Relaxed crystal structures

Rb2SiS3 (C2/m), relaxed in HSE06:
{"group": "C2/m", "cell": {"a": 13.493, "b": 6.927, "c": 9.743, "beta": 125.84}, "sites": [["Rb", "4i", 0.0824, 0, 0.366], ["Rb", "4i", 0.3081, 0, 0.187], ["Si", "4i", 0.3851, 0, 0.8241], ["S", "4g", 0, 0.2674, 0], ["S", "4i", 0.2143, 0, 0.7796], ["S", "4i", 0.3876, 0, 0.6134]]}
